Relaxed crystal structures

TaW3 (Immm), relaxed in r2SCAN:
{"group": "Immm", "cell": {"a": 3.196, "b": 4.516, "c": 9.052}, "sites": [["Ta", "2a", 0, 0, 0], ["W", "2c", 0.5, 0.5, 0], ["W", "4j", 0.5, 0, 0.2535]]}
